Relaxed structures from a DFT study of interstitial N at the coincidence interface of Si-terminated CoSi2(111) with two sheets of graphene

They can include metastable forms and reference structures, such as a clean host or a free molecule. Learned potentials proposed many of the starting structures, and made any amorphous part.

A slab (C84Co36NSi72), relaxed in r2SCAN+rVV10 with the first 69 atoms held:
193
Lattice="5.6295 9.7506 0 -11.259 0 0 0 0 30.24" pbc="T T F"
C -9.938 0.454 9.83
C -2.432 0.453 9.834
C -4.844 0.918 9.834
C -1.091 0.918 9.83
C -7.257 1.382 9.833
C -3.504 1.382 9.837
C -9.669 1.847 9.827
C -5.916 1.847 9.832
C -8.33 2.31 9.832
C -0.823 2.311 9.827
C -3.235 2.775 9.834
C 0.517 2.775 9.83
C -5.648 3.239 9.827
C -1.894 3.239 9.832
C -8.061 3.704 9.834
C -4.308 3.704 9.83
C -6.72 4.168 9.83
C 0.786 4.169 9.834
C -1.627 4.632 9.833
C 2.126 4.632 9.837
C -4.04 5.097 9.827
C -0.287 5.098 9.832
C -6.452 5.561 9.827
C -2.7 5.56 9.832
C -5.112 6.025 9.83
C 2.394 6.025 9.834
C -0.019 6.489 9.827
C 3.735 6.489 9.832
C -2.432 6.954 9.834
C 1.321 6.954 9.83
C -4.844 7.419 9.834
C -1.091 7.419 9.83
C -3.504 7.883 9.837
C 4.002 7.883 9.833
C -5.916 8.348 9.832
C 1.59 8.347 9.827
C -0.823 8.812 9.827
C 2.929 8.811 9.832
C -3.236 9.276 9.834
C 0.517 9.275 9.83
C -1.895 9.74 9.832
C 5.611 9.74 9.827
Si -9.134 0.296 13.237
Si -5.378 0.299 13.237
Si -1.629 0.3 13.237
Si -3.504 3.547 13.237
Si 0.252 3.55 13.237
Si -7.258 3.551 13.237
Si -5.378 6.8 13.237
Si -1.629 6.801 13.237
Si 2.125 6.797 13.237
Co -9.133 2.464 13.892
Co -5.382 2.466 13.892
Co -1.626 2.467 13.892
Co -7.255 5.717 13.892
Co -3.503 5.714 13.892
Co 0.248 5.716 13.892
Co -5.382 8.966 13.892
Co -1.626 8.968 13.892
Co 2.126 8.964 13.892
Si -7.257 1.382 14.658
Si -3.504 1.382 14.655
Si 0.249 1.382 14.657
Si -5.38 4.632 14.657
Si -1.627 4.632 14.658
Si 2.126 4.632 14.655
Si -3.504 7.883 14.655
Si 0.249 7.883 14.657
Si 4.002 7.883 14.658
C -6.194 0.459 6.461
C -2.441 0.459 6.461
C -8.607 0.924 6.461
C -4.854 0.924 6.461
C -7.267 1.388 6.461
C 0.239 1.388 6.46
C -9.679 1.852 6.461
C -2.173 1.852 6.461
C -4.586 2.317 6.461
C -0.833 2.317 6.461
C -6.999 2.781 6.461
C -3.246 2.781 6.461
C -5.658 3.245 6.461
C 1.848 3.245 6.461
C -8.071 3.71 6.461
C -0.565 3.71 6.461
C -2.977 4.174 6.461
C 0.775 4.174 6.461
C -5.39 4.638 6.46
C -1.637 4.638 6.461
C -7.803 5.103 6.461
C -4.05 5.102 6.461
C -6.463 5.567 6.461
C 1.044 5.567 6.461
C -1.369 6.031 6.461
C 2.384 6.031 6.461
C -3.782 6.495 6.461
C -0.029 6.495 6.461
C -6.194 6.96 6.461
C -2.441 6.96 6.461
C -4.854 7.424 6.461
C 2.652 7.424 6.461
C 0.239 7.888 6.46
C 3.992 7.888 6.461
C -2.173 8.353 6.461
C 1.58 8.353 6.461
C -4.586 8.817 6.461
C -0.833 8.817 6.461
C -3.246 9.281 6.461
C 4.261 9.281 6.461
C 1.848 9.746 6.461
C 5.601 9.746 6.461
Si -9.134 2.461 16.177
Si -5.382 2.465 16.176
Si -1.628 2.467 16.178
Si -7.255 5.716 16.173
Si -3.502 5.718 16.18
Si 0.243 5.717 16.178
Si -5.373 8.961 16.18
Si -1.631 8.962 16.181
Si 2.119 8.963 16.179
Co -5.38 4.633 16.948
Co 2.125 4.631 16.939
Co -7.258 1.38 16.952
Co -3.505 1.381 16.952
Co 0.25 1.379 16.953
Co -1.629 4.634 16.963
Co -3.497 7.879 16.969
Co 0.239 7.88 16.964
Co 4.005 7.882 16.952
Si -9.132 0.298 17.701
Si -5.382 0.298 17.692
Si -1.627 0.298 17.68
Si -3.506 3.548 17.69
Si 0.251 3.548 17.683
Si -7.258 3.551 17.678
Si -5.379 6.797 17.687
Si -1.629 6.793 17.745
Si 2.125 6.796 17.666
Si -3.52 1.377 19.249
Si -5.388 4.624 19.244
Si 2.106 4.627 19.234
Si -7.268 1.378 19.251
Si 0.247 1.371 19.252
Si -1.639 4.627 19.263
Si -3.484 7.868 19.278
Si 0.207 7.875 19.267
Si 3.996 7.869 19.251
Co -9.132 0.297 20.011
Co -5.401 0.294 19.996
Co -1.635 0.293 19.977
Co -7.275 3.546 19.974
Co -3.517 3.55 19.991
Co 0.239 3.543 19.981
Co -5.366 6.785 19.985
Co 2.086 6.795 19.952
Co -1.629 6.763 20.086
Si -7.273 5.734 20.716
Si 2.11 8.959 20.742
Si -9.149 2.463 20.77
Si -5.389 2.463 20.754
Si -1.641 2.462 20.751
Si -3.525 5.694 20.837
Si 0.263 5.685 20.829
Si -5.381 8.952 20.753
Si -1.635 8.953 20.791
Si -7.265 3.543 22.222
Si 2.108 6.82 22.234
Si -9.126 0.32 22.316
Si -5.402 0.308 22.299
Si -1.637 0.319 22.267
Si -3.49 3.515 22.278
Si 0.201 3.497 22.25
Si -5.386 6.779 22.289
Si -1.608 6.707 22.393
Co -5.399 2.5 23.041
Co -1.637 2.456 23.047
Co -7.305 5.827 22.979
Co -5.363 8.956 23.03
Co 2.091 8.959 23.025
Co -9.146 2.531 23.081
Co -1.631 8.92 23.073
Co -3.594 5.638 23.174
Co 0.417 5.588 23.182
Si 3.997 8.007 23.616
Si -7.268 1.371 23.712
Si -3.529 1.363 23.703
Si 0.244 1.355 23.708
Si 0.255 7.839 23.718
Si -3.522 7.857 23.708
Si -1.621 4.611 23.773
Si -5.602 4.556 24
Si 2.462 4.485 24.171
N -7.183 4.957 24.681

A slab (C84Co36Si72), relaxed in r2SCAN+rVV10 with the first 69 atoms held:
192
Lattice="5.6295 9.7506 0 -11.259 0 0 0 0 30.24" pbc="T T F"
C -9.938 0.454 9.83
C -2.432 0.453 9.834
C -4.844 0.918 9.834
C -1.091 0.918 9.83
C -7.257 1.382 9.833
C -3.504 1.382 9.837
C -9.669 1.847 9.827
C -5.916 1.847 9.832
C -8.33 2.31 9.832
C -0.823 2.311 9.827
C -3.235 2.775 9.834
C 0.517 2.775 9.83
C -5.648 3.239 9.827
C -1.894 3.239 9.832
C -8.061 3.704 9.834
C -4.308 3.704 9.83
C -6.72 4.168 9.83
C 0.786 4.169 9.834
C -1.627 4.632 9.833
C 2.126 4.632 9.837
C -4.04 5.097 9.827
C -0.287 5.098 9.832
C -6.452 5.561 9.827
C -2.7 5.56 9.832
C -5.112 6.025 9.83
C 2.394 6.025 9.834
C -0.019 6.489 9.827
C 3.735 6.489 9.832
C -2.432 6.954 9.834
C 1.321 6.954 9.83
C -4.844 7.419 9.834
C -1.091 7.419 9.83
C -3.504 7.883 9.837
C 4.002 7.883 9.833
C -5.916 8.348 9.832
C 1.59 8.347 9.827
C -0.823 8.812 9.827
C 2.929 8.811 9.832
C -3.236 9.276 9.834
C 0.517 9.275 9.83
C -1.895 9.74 9.832
C 5.611 9.74 9.827
Si -9.134 0.296 13.237
Si -5.378 0.299 13.237
Si -1.629 0.3 13.237
Si -3.504 3.547 13.237
Si 0.252 3.55 13.237
Si -7.258 3.551 13.237
Si -5.378 6.8 13.237
Si -1.629 6.801 13.237
Si 2.125 6.797 13.237
Co -9.133 2.464 13.892
Co -5.382 2.466 13.892
Co -1.626 2.467 13.892
Co -7.255 5.717 13.892
Co -3.503 5.714 13.892
Co 0.248 5.716 13.892
Co -5.382 8.966 13.892
Co -1.626 8.968 13.892
Co 2.126 8.964 13.892
Si -7.257 1.382 14.658
Si -3.504 1.382 14.655
Si 0.249 1.382 14.657
Si -5.38 4.632 14.657
Si -1.627 4.632 14.658
Si 2.126 4.632 14.655
Si -3.504 7.883 14.655
Si 0.249 7.883 14.657
Si 4.002 7.883 14.658
C -6.696 0.331 6.443
C -2.943 0.331 6.442
C -9.109 0.796 6.443
C -5.356 0.796 6.442
C -7.768 1.26 6.443
C -0.262 1.26 6.442
C -10.181 1.724 6.442
C -2.675 1.724 6.442
C -5.088 2.189 6.442
C -1.335 2.189 6.442
C -7.5 2.653 6.442
C -3.747 2.653 6.442
C -6.16 3.117 6.442
C 1.346 3.117 6.442
C -8.573 3.582 6.442
C -1.067 3.582 6.442
C -3.479 4.046 6.443
C 0.274 4.046 6.442
C -5.892 4.51 6.442
C -2.139 4.51 6.443
C -8.304 4.975 6.442
C -4.552 4.974 6.443
C -6.964 5.439 6.442
C 0.542 5.439 6.442
C -1.871 5.903 6.444
C 1.882 5.903 6.442
C -4.283 6.368 6.444
C -0.531 6.367 6.443
C -6.696 6.832 6.443
C -2.943 6.832 6.445
C -5.356 7.296 6.444
C 2.15 7.296 6.442
C -0.262 7.761 6.443
C 3.491 7.76 6.442
C -2.675 8.225 6.445
C 1.078 8.225 6.442
C -5.088 8.689 6.444
C -1.335 8.689 6.444
C -3.747 9.153 6.444
C 3.759 9.153 6.442
C 1.346 9.618 6.442
C 5.099 9.618 6.443
Si -9.134 2.463 16.178
Si -5.382 2.464 16.178
Si -1.628 2.464 16.178
Si -7.257 5.714 16.178
Si -3.505 5.714 16.178
Si 0.248 5.714 16.178
Si -5.382 8.964 16.178
Si -1.628 8.964 16.178
Si 2.125 8.964 16.178
Co -7.257 1.381 16.955
Co -3.504 1.381 16.953
Co 0.249 1.381 16.954
Co -5.38 4.631 16.954
Co -1.627 4.631 16.955
Co 2.126 4.631 16.953
Co -3.504 7.881 16.953
Co 0.249 7.881 16.954
Co 4.002 7.881 16.955
Si -9.134 0.297 17.687
Si -5.38 0.298 17.687
Si -1.628 0.298 17.687
Si -7.257 3.548 17.687
Si -3.504 3.547 17.687
Si 0.249 3.548 17.687
Si -5.38 6.798 17.687
Si -1.628 6.798 17.687
Si 2.126 6.797 17.687
Si -7.27 1.369 19.256
Si -3.517 1.369 19.255
Si 0.236 1.369 19.256
Si -5.393 4.619 19.256
Si -1.64 4.619 19.256
Si 2.112 4.619 19.254
Si -3.517 7.87 19.255
Si 0.236 7.87 19.256
Si 3.989 7.869 19.256
Co -9.146 0.286 19.988
Co -5.393 0.286 19.988
Co -1.641 0.286 19.988
Co -7.27 3.536 19.988
Co -3.517 3.536 19.989
Co 0.236 3.536 19.988
Co -5.393 6.786 19.988
Co -1.641 6.786 19.989
Co 2.112 6.786 19.988
Si -9.146 2.453 20.762
Si -5.393 2.453 20.762
Si -1.64 2.453 20.762
Si -7.269 5.703 20.761
Si -3.516 5.703 20.762
Si 0.237 5.703 20.762
Si -5.393 8.953 20.762
Si -1.64 8.953 20.762
Si 2.113 8.953 20.762
Si -9.147 0.285 22.29
Si -5.394 0.285 22.29
Si -1.641 0.285 22.29
Si -7.27 3.535 22.289
Si -3.517 3.535 22.29
Si 0.236 3.535 22.29
Si -5.393 6.785 22.29
Si -1.641 6.785 22.29
Si 2.112 6.785 22.29
Co -9.147 2.451 23.044
Co -5.394 2.451 23.045
Co -1.641 2.451 23.045
Co -7.271 5.701 23.044
Co -3.518 5.701 23.045
Co 0.236 5.701 23.045
Co -5.394 8.951 23.045
Co -1.641 8.951 23.045
Co 2.112 8.951 23.045
Si -7.271 1.367 23.7
Si -3.518 1.367 23.7
Si 0.235 1.367 23.7
Si -5.395 4.617 23.7
Si -1.641 4.617 23.701
Si 2.111 4.618 23.7
Si -3.518 7.867 23.701
Si 0.235 7.867 23.7
Si 3.988 7.868 23.7

A slab (C84Co36NSi72), relaxed in r2SCAN+rVV10 with the first 69 atoms held:
193
Lattice="5.6295 9.7506 0 -11.259 0 0 0 0 30.24" pbc="T T F"
C -9.938 0.454 9.83
C -2.432 0.453 9.834
C -4.844 0.918 9.834
C -1.091 0.918 9.83
C -7.257 1.382 9.833
C -3.504 1.382 9.837
C -9.669 1.847 9.827
C -5.916 1.847 9.832
C -8.33 2.31 9.832
C -0.823 2.311 9.827
C -3.235 2.775 9.834
C 0.517 2.775 9.83
C -5.648 3.239 9.827
C -1.894 3.239 9.832
C -8.061 3.704 9.834
C -4.308 3.704 9.83
C -6.72 4.168 9.83
C 0.786 4.169 9.834
C -1.627 4.632 9.833
C 2.126 4.632 9.837
C -4.04 5.097 9.827
C -0.287 5.098 9.832
C -6.452 5.561 9.827
C -2.7 5.56 9.832
C -5.112 6.025 9.83
C 2.394 6.025 9.834
C -0.019 6.489 9.827
C 3.735 6.489 9.832
C -2.432 6.954 9.834
C 1.321 6.954 9.83
C -4.844 7.419 9.834
C -1.091 7.419 9.83
C -3.504 7.883 9.837
C 4.002 7.883 9.833
C -5.916 8.348 9.832
C 1.59 8.347 9.827
C -0.823 8.812 9.827
C 2.929 8.811 9.832
C -3.236 9.276 9.834
C 0.517 9.275 9.83
C -1.895 9.74 9.832
C 5.611 9.74 9.827
Si -9.134 0.296 13.237
Si -5.378 0.299 13.237
Si -1.629 0.3 13.237
Si -3.504 3.547 13.237
Si 0.252 3.55 13.237
Si -7.258 3.551 13.237
Si -5.378 6.8 13.237
Si -1.629 6.801 13.237
Si 2.125 6.797 13.237
Co -9.133 2.464 13.892
Co -5.382 2.466 13.892
Co -1.626 2.467 13.892
Co -7.255 5.717 13.892
Co -3.503 5.714 13.892
Co 0.248 5.716 13.892
Co -5.382 8.966 13.892
Co -1.626 8.968 13.892
Co 2.126 8.964 13.892
Si -7.257 1.382 14.658
Si -3.504 1.382 14.655
Si 0.249 1.382 14.657
Si -5.38 4.632 14.657
Si -1.627 4.632 14.658
Si 2.126 4.632 14.655
Si -3.504 7.883 14.655
Si 0.249 7.883 14.657
Si 4.002 7.883 14.658
C -6.186 0.411 6.458
C -2.433 0.411 6.459
C -8.599 0.875 6.458
C -4.846 0.875 6.459
C -7.259 1.339 6.459
C 0.248 1.339 6.458
C -9.671 1.804 6.458
C -2.165 1.804 6.458
C -4.578 2.268 6.458
C -0.825 2.268 6.458
C -6.99 2.732 6.458
C -3.237 2.732 6.459
C -9.403 3.197 6.458
C -5.65 3.197 6.458
C -8.063 3.661 6.459
C -0.557 3.661 6.458
C -2.969 4.125 6.458
C 0.784 4.125 6.459
C -5.382 4.589 6.458
C -1.629 4.589 6.459
C -7.795 5.054 6.458
C -4.042 5.054 6.458
C -6.454 5.518 6.458
C 1.052 5.518 6.458
C -1.361 5.982 6.458
C 2.392 5.982 6.459
C -3.773 6.447 6.458
C -0.02 6.447 6.458
C -6.186 6.911 6.458
C -2.433 6.911 6.459
C -4.846 7.375 6.459
C 2.66 7.375 6.458
C 0.248 7.84 6.458
C 4.001 7.84 6.459
C -2.165 8.304 6.458
C 1.588 8.304 6.458
C -4.578 8.768 6.458
C -0.825 8.768 6.458
C -3.237 9.233 6.459
C 4.269 9.233 6.458
C -5.65 9.697 6.458
C 1.856 9.697 6.458
Si -9.135 2.459 16.179
Si -5.391 2.459 16.178
Si -1.626 2.462 16.181
Si -7.261 5.711 16.177
Si -3.504 5.715 16.179
Si 0.245 5.714 16.179
Si -5.378 8.967 16.18
Si -1.632 8.968 16.178
Si 2.118 8.965 16.176
Co -5.385 4.628 16.949
Co 3.998 7.881 16.941
Co -7.264 1.378 16.955
Co -3.511 1.378 16.952
Co 0.253 1.378 16.963
Co -1.627 4.63 16.96
Co 2.122 4.628 16.952
Co -3.504 7.885 16.957
Co 0.244 7.884 16.957
Si -9.134 0.296 17.735
Si -5.389 0.298 17.708
Si -1.631 0.295 17.681
Si -7.261 3.544 17.704
Si -3.507 3.546 17.681
Si 0.249 3.546 17.701
Si -5.385 6.799 17.672
Si -1.629 6.798 17.698
Si 2.122 6.797 17.679
Si -7.273 1.37 19.245
Si -5.401 4.613 19.247
Si 3.981 7.871 19.233
Si -3.529 1.372 19.253
Si 0.251 1.358 19.263
Si -1.625 4.62 19.264
Si 2.118 4.62 19.251
Si -3.515 7.881 19.258
Si 0.229 7.884 19.26
Co -5.407 0.298 20.019
Co -1.653 0.284 19.975
Co -7.276 3.528 20.009
Co -3.518 3.538 19.98
Co 0.259 3.523 20.01
Co -5.4 6.784 19.964
Co -1.64 6.797 20.005
Co 2.106 6.794 19.976
Co -9.13 0.286 20.064
Si -1.635 2.449 20.748
Si -7.279 5.714 20.741
Si -3.521 5.71 20.746
Si -5.427 8.936 20.737
Si -9.14 2.446 20.816
Si -5.39 2.462 20.782
Si 0.242 5.7 20.761
Si -1.63 8.949 20.805
Si 2.101 8.956 20.767
Si -9.251 0.24 22.308
Si -5.372 0.325 22.306
Si -1.659 0.273 22.269
Si 0.289 3.512 22.317
Si -7.245 3.581 22.261
Si -3.489 3.556 22.262
Si -5.414 6.782 22.254
Si -1.631 6.808 22.304
Si 2.11 6.793 22.268
Co -1.633 2.472 23.025
Co -7.284 5.709 23.028
Co -3.501 5.699 23.027
Co 0.243 5.686 23.038
Co -5.422 8.938 23.04
Co -5.315 2.493 23.088
Co -1.642 8.956 23.119
Co 2.088 8.959 23.062
Co -9.111 2.414 23.171
N -8.159 0.758 23.646
Si 0.137 1.344 23.698
Si -3.444 1.373 23.686
Si -1.629 4.624 23.688
Si 2.114 4.629 23.702
Si -5.38 4.694 23.679
Si -3.611 7.788 23.691
Si 0.236 7.825 23.666
Si 3.967 7.865 23.708
Si -7.075 1.955 24.143

A slab (C84Co36NSi72), relaxed in r2SCAN+rVV10 with the first 69 atoms held:
193
Lattice="5.6295 9.7506 0 -11.259 0 0 0 0 30.24" pbc="T T F"
C -9.938 0.454 9.83
C -2.432 0.453 9.834
C -4.844 0.918 9.834
C -1.091 0.918 9.83
C -7.257 1.382 9.833
C -3.504 1.382 9.837
C -9.669 1.847 9.827
C -5.916 1.847 9.832
C -8.33 2.31 9.832
C -0.823 2.311 9.827
C -3.235 2.775 9.834
C 0.517 2.775 9.83
C -5.648 3.239 9.827
C -1.894 3.239 9.832
C -8.061 3.704 9.834
C -4.308 3.704 9.83
C -6.72 4.168 9.83
C 0.786 4.169 9.834
C -1.627 4.632 9.833
C 2.126 4.632 9.837
C -4.04 5.097 9.827
C -0.287 5.098 9.832
C -6.452 5.561 9.827
C -2.7 5.56 9.832
C -5.112 6.025 9.83
C 2.394 6.025 9.834
C -0.019 6.489 9.827
C 3.735 6.489 9.832
C -2.432 6.954 9.834
C 1.321 6.954 9.83
C -4.844 7.419 9.834
C -1.091 7.419 9.83
C -3.504 7.883 9.837
C 4.002 7.883 9.833
C -5.916 8.348 9.832
C 1.59 8.347 9.827
C -0.823 8.812 9.827
C 2.929 8.811 9.832
C -3.236 9.276 9.834
C 0.517 9.275 9.83
C -1.895 9.74 9.832
C 5.611 9.74 9.827
Si -9.134 0.296 13.237
Si -5.378 0.299 13.237
Si -1.629 0.3 13.237
Si -3.504 3.547 13.237
Si 0.252 3.55 13.237
Si -7.258 3.551 13.237
Si -5.378 6.8 13.237
Si -1.629 6.801 13.237
Si 2.125 6.797 13.237
Co -9.133 2.464 13.892
Co -5.382 2.466 13.892
Co -1.626 2.467 13.892
Co -7.255 5.717 13.892
Co -3.503 5.714 13.892
Co 0.248 5.716 13.892
Co -5.382 8.966 13.892
Co -1.626 8.968 13.892
Co 2.126 8.964 13.892
Si -7.257 1.382 14.658
Si -3.504 1.382 14.655
Si 0.249 1.382 14.657
Si -5.38 4.632 14.657
Si -1.627 4.632 14.658
Si 2.126 4.632 14.655
Si -3.504 7.883 14.655
Si 0.249 7.883 14.657
Si 4.002 7.883 14.658
N -4.691 4.843 4.821
C -5.431 4.588 6.025
C -3.953 5.098 6.026
C -4.566 2.289 6.381
C -3.208 2.758 6.379
C -5.644 3.186 6.352
C -2.917 4.13 6.352
C -6.467 5.557 6.35
C -3.74 6.5 6.353
C -6.176 6.929 6.379
C -4.818 7.397 6.38
C -6.166 0.433 6.513
C -2.412 0.431 6.484
C -8.581 0.894 6.53
C -4.827 0.898 6.472
C -7.241 1.354 6.525
C 0.271 1.357 6.513
C -9.649 1.822 6.526
C -2.142 1.826 6.465
C -0.801 2.287 6.502
C -6.972 2.744 6.48
C -9.377 3.218 6.524
C -8.046 3.681 6.489
C -0.529 3.677 6.522
C 0.807 4.147 6.536
C -1.6 4.604 6.481
C -7.784 5.083 6.48
C 1.068 5.539 6.536
C -1.338 6.005 6.491
C 2.403 6.009 6.522
C -0.007 6.468 6.525
C -2.412 6.942 6.481
C 2.676 7.4 6.503
C 0.265 7.864 6.528
C 4.017 7.86 6.465
C -2.143 8.332 6.525
C 1.604 8.33 6.515
C -4.557 8.788 6.471
C -0.803 8.792 6.532
C -3.218 9.254 6.512
C 4.287 9.255 6.484
C -5.628 9.717 6.49
C 1.874 9.72 6.492
Si -9.134 2.463 16.178
Si -5.382 2.464 16.178
Si -1.628 2.464 16.178
Si -7.258 5.714 16.178
Si -3.505 5.714 16.178
Si 0.248 5.714 16.178
Si -5.382 8.964 16.178
Si -1.628 8.964 16.178
Si 2.125 8.964 16.178
Co -7.257 1.381 16.955
Co -3.504 1.381 16.953
Co 0.249 1.381 16.954
Co -5.381 4.631 16.954
Co -1.628 4.631 16.955
Co 2.125 4.631 16.953
Co -3.504 7.881 16.953
Co 0.249 7.881 16.954
Co 4.002 7.881 16.955
Si -9.134 0.297 17.687
Si -5.381 0.298 17.687
Si -1.628 0.298 17.687
Si -7.257 3.548 17.687
Si -3.504 3.547 17.687
Si 0.249 3.548 17.687
Si -5.38 6.798 17.687
Si -1.628 6.798 17.687
Si 2.125 6.797 17.687
Si -7.27 1.369 19.256
Si -3.517 1.369 19.254
Si 0.236 1.369 19.255
Si -5.394 4.619 19.255
Si -1.641 4.619 19.256
Si 2.112 4.619 19.254
Si -3.517 7.869 19.254
Si 0.236 7.869 19.256
Si 3.989 7.869 19.256
Co -9.147 0.285 19.988
Co -5.394 0.286 19.988
Co -1.641 0.286 19.988
Co -7.27 3.536 19.988
Co -3.517 3.536 19.988
Co 0.236 3.536 19.988
Co -5.394 6.786 19.988
Co -1.641 6.786 19.988
Co 2.112 6.786 19.988
Si -9.146 2.453 20.762
Si -5.393 2.453 20.762
Si -1.64 2.453 20.762
Si -7.269 5.703 20.762
Si -3.516 5.703 20.762
Si 0.236 5.703 20.762
Si -5.393 8.953 20.762
Si -1.64 8.953 20.762
Si 2.113 8.953 20.762
Si -9.147 0.285 22.29
Si -5.394 0.285 22.29
Si -1.641 0.285 22.29
Si -7.271 3.535 22.29
Si -3.517 3.535 22.29
Si 0.235 3.535 22.29
Si -5.394 6.785 22.29
Si -1.641 6.785 22.29
Si 2.112 6.785 22.29
Co -9.148 2.45 23.044
Co -5.395 2.45 23.044
Co -1.641 2.45 23.044
Co -7.271 5.701 23.044
Co -3.518 5.701 23.044
Co 0.235 5.701 23.044
Co -5.394 8.951 23.044
Co -1.641 8.951 23.044
Co 2.112 8.951 23.044
Si -7.271 1.367 23.7
Si -3.518 1.367 23.7
Si 0.235 1.367 23.7
Si -5.395 4.617 23.7
Si -1.642 4.617 23.7
Si 2.111 4.617 23.7
Si -3.518 7.867 23.7
Si 0.235 7.867 23.7
Si 3.988 7.867 23.7

A slab (C84Co36Si72), relaxed in r2SCAN+rVV10 with the first 69 atoms held:
192
Lattice="5.6295 9.7506 0 -11.259 0 0 0 0 30.24" pbc="T T F"
C -9.938 0.454 9.83
C -2.432 0.453 9.834
C -4.844 0.918 9.834
C -1.091 0.918 9.83
C -7.257 1.382 9.833
C -3.504 1.382 9.837
C -9.669 1.847 9.827
C -5.916 1.847 9.832
C -8.33 2.31 9.832
C -0.823 2.311 9.827
C -3.235 2.775 9.834
C 0.517 2.775 9.83
C -5.648 3.239 9.827
C -1.894 3.239 9.832
C -8.061 3.704 9.834
C -4.308 3.704 9.83
C -6.72 4.168 9.83
C 0.786 4.169 9.834
C -1.627 4.632 9.833
C 2.126 4.632 9.837
C -4.04 5.097 9.827
C -0.287 5.098 9.832
C -6.452 5.561 9.827
C -2.7 5.56 9.832
C -5.112 6.025 9.83
C 2.394 6.025 9.834
C -0.019 6.489 9.827
C 3.735 6.489 9.832
C -2.432 6.954 9.834
C 1.321 6.954 9.83
C -4.844 7.419 9.834
C -1.091 7.419 9.83
C -3.504 7.883 9.837
C 4.002 7.883 9.833
C -5.916 8.348 9.832
C 1.59 8.347 9.827
C -0.823 8.812 9.827
C 2.929 8.811 9.832
C -3.236 9.276 9.834
C 0.517 9.275 9.83
C -1.895 9.74 9.832
C 5.611 9.74 9.827
Si -9.134 0.296 13.237
Si -5.378 0.299 13.237
Si -1.629 0.3 13.237
Si -3.504 3.547 13.237
Si 0.252 3.55 13.237
Si -7.258 3.551 13.237
Si -5.378 6.8 13.237
Si -1.629 6.801 13.237
Si 2.125 6.797 13.237
Co -9.133 2.464 13.892
Co -5.382 2.466 13.892
Co -1.626 2.467 13.892
Co -7.255 5.717 13.892
Co -3.503 5.714 13.892
Co 0.248 5.716 13.892
Co -5.382 8.966 13.892
Co -1.626 8.968 13.892
Co 2.126 8.964 13.892
Si -7.257 1.382 14.658
Si -3.504 1.382 14.655
Si 0.249 1.382 14.657
Si -5.38 4.632 14.657
Si -1.627 4.632 14.658
Si 2.126 4.632 14.655
Si -3.504 7.883 14.655
Si 0.249 7.883 14.657
Si 4.002 7.883 14.658
C -3.793 0.002 6.46
C -0.04 0.002 6.46
C -6.205 0.467 6.46
C -2.452 0.467 6.461
C -8.618 0.931 6.46
C -4.865 0.931 6.461
C -7.278 1.395 6.461
C 0.229 1.395 6.46
C -9.69 1.859 6.46
C -2.184 1.859 6.46
C -4.597 2.324 6.46
C -0.844 2.324 6.46
C -7.009 2.788 6.46
C -3.256 2.788 6.461
C -5.669 3.252 6.46
C 1.837 3.252 6.46
C -8.082 3.717 6.461
C -0.576 3.717 6.46
C -2.988 4.181 6.46
C 0.765 4.181 6.461
C -5.401 4.645 6.46
C -1.648 4.645 6.461
C -7.814 5.11 6.46
C -4.061 5.11 6.46
C -6.473 5.574 6.46
C 1.033 5.574 6.46
C -1.38 6.038 6.46
C 2.373 6.038 6.461
C -3.793 6.503 6.46
C -0.04 6.503 6.46
C -6.205 6.967 6.46
C -2.452 6.967 6.461
C -4.865 7.431 6.461
C 2.641 7.431 6.46
C 0.229 7.896 6.46
C 3.981 7.895 6.461
C -2.184 8.36 6.46
C 1.569 8.36 6.46
C -4.597 8.824 6.46
C -0.844 8.824 6.46
C -3.256 9.288 6.461
C 4.25 9.288 6.46
Si -9.134 2.463 16.178
Si -5.382 2.464 16.178
Si -1.628 2.464 16.178
Si -7.258 5.714 16.178
Si -3.505 5.714 16.178
Si 0.248 5.714 16.178
Si -5.382 8.964 16.178
Si -1.628 8.964 16.178
Si 2.125 8.964 16.178
Co -7.257 1.381 16.955
Co -3.504 1.381 16.953
Co 0.249 1.381 16.954
Co -5.381 4.631 16.954
Co -1.628 4.631 16.955
Co 2.125 4.631 16.953
Co -3.504 7.881 16.953
Co 0.249 7.881 16.954
Co 4.002 7.881 16.955
Si -9.134 0.297 17.687
Si -5.381 0.298 17.687
Si -1.628 0.298 17.687
Si -7.257 3.548 17.687
Si -3.504 3.547 17.687
Si 0.249 3.548 17.687
Si -5.38 6.798 17.687
Si -1.628 6.798 17.687
Si 2.125 6.798 17.687
Si -7.27 1.369 19.256
Si -3.517 1.369 19.255
Si 0.236 1.369 19.256
Si -5.394 4.619 19.256
Si -1.64 4.619 19.256
Si 2.112 4.619 19.255
Si -3.517 7.87 19.255
Si 0.236 7.87 19.256
Si 3.989 7.87 19.256
Co -9.147 0.286 19.988
Co -5.393 0.286 19.988
Co -1.641 0.286 19.988
Co -7.27 3.536 19.988
Co -3.517 3.536 19.988
Co 0.236 3.536 19.988
Co -5.393 6.786 19.988
Co -1.641 6.786 19.988
Co 2.112 6.786 19.988
Si -9.146 2.453 20.762
Si -5.393 2.453 20.762
Si -1.64 2.453 20.762
Si -7.269 5.703 20.762
Si -3.516 5.703 20.762
Si 0.237 5.703 20.762
Si -5.393 8.954 20.762
Si -1.64 8.953 20.762
Si 2.113 8.953 20.762
Si -9.147 0.285 22.29
Si -5.394 0.285 22.29
Si -1.641 0.285 22.29
Si -7.27 3.535 22.29
Si -3.517 3.535 22.29
Si 0.236 3.535 22.29
Si -5.394 6.785 22.29
Si -1.641 6.785 22.29
Si 2.112 6.785 22.29
Co -9.147 2.451 23.045
Co -5.394 2.451 23.045
Co -1.641 2.451 23.045
Co -7.271 5.701 23.045
Co -3.518 5.701 23.045
Co 0.235 5.701 23.045
Co -5.394 8.951 23.045
Co -1.641 8.951 23.045
Co 2.112 8.951 23.045
Si -7.271 1.367 23.7
Si -3.518 1.367 23.7
Si 0.235 1.367 23.7
Si -5.395 4.617 23.7
Si -1.642 4.617 23.7
Si 2.111 4.617 23.7
Si -3.518 7.868 23.7
Si 0.235 7.868 23.7
Si 3.988 7.868 23.7
